Relaxed surfaces of La2Rh3Ga (R-3m)

Miller indices refer to the conventional cell with roughly a = 5.8 Å, c = 12.0 Å. A slab's termination, or an adsorbate's site, needn't be the most stable one. Unless it was free, the lattice is the bulk crystal's, which may come from another functional.

A (10-11) slab with CO added as an adsorbate (1 C, 4 Ga, 8 La, 1 O and 12 Rh atoms), relaxed in RPBE with the first 15 atoms held:
26
Lattice="5.2653 0 0 -1.2075 9.7175 0 0 0 24.974" pbc="T T F"
Rh 2.924 5.647 6.796
La 0.714 4.525 6.909
La 2.857 8.676 7.284
Ga 1.931 1.354 8.723
Rh 4.555 1.201 8.837
Rh 2.97 3.759 8.913
Rh -0.202 8.639 8.972
Rh 1.427 6.227 9.104
Ga 4.074 6.213 9.054
La 0.19 3.631 10.448
La 2.213 8.491 10.691
Rh 3.032 1.995 11.123
Rh -0.182 6.918 11.351
La 0.638 0.422 11.783
La 2.661 5.282 12.026
Ga 4.004 2.66 13.4
Rh 3.016 0.234 13.502
Rh 1.39 2.664 13.48
Rh -0.162 5.108 13.601
Rh 3.507 7.625 13.637
Ga 0.872 7.526 13.764
La 5.184 0.157 15.21
La 2.16 4.489 15.502
Rh -0.277 3.181 15.758
C 4.7 2.874 17.564
O 4.53 2.673 18.714

A (10-11) slab (4 Ga, 8 La and 12 Rh atoms), relaxed in RPBE with the first 15 atoms held:
24
Lattice="5.2653 0 0 -1.2075 9.7175 0 0 0 24.974" pbc="T T F"
Rh 2.924 5.647 6.796
La 0.714 4.525 6.909
La 2.857 8.676 7.284
Ga 1.931 1.354 8.723
Rh 4.555 1.201 8.837
Rh 2.97 3.759 8.913
Rh -0.202 8.639 8.972
Rh 1.427 6.227 9.104
Ga 4.074 6.213 9.054
La 0.19 3.631 10.448
La 2.213 8.491 10.691
Rh 3.032 1.995 11.123
Rh -0.182 6.918 11.351
La 0.638 0.422 11.783
La 2.661 5.282 12.026
Rh 1.417 2.68 13.372
Ga 4.032 2.696 13.421
Rh 3.051 0.268 13.497
Rh -0.124 5.15 13.562
Rh 3.558 7.713 13.631
Ga 0.916 7.554 13.75
La 0.005 0.244 15.189
La 2.129 4.396 15.554
Rh -0.088 3.251 15.679
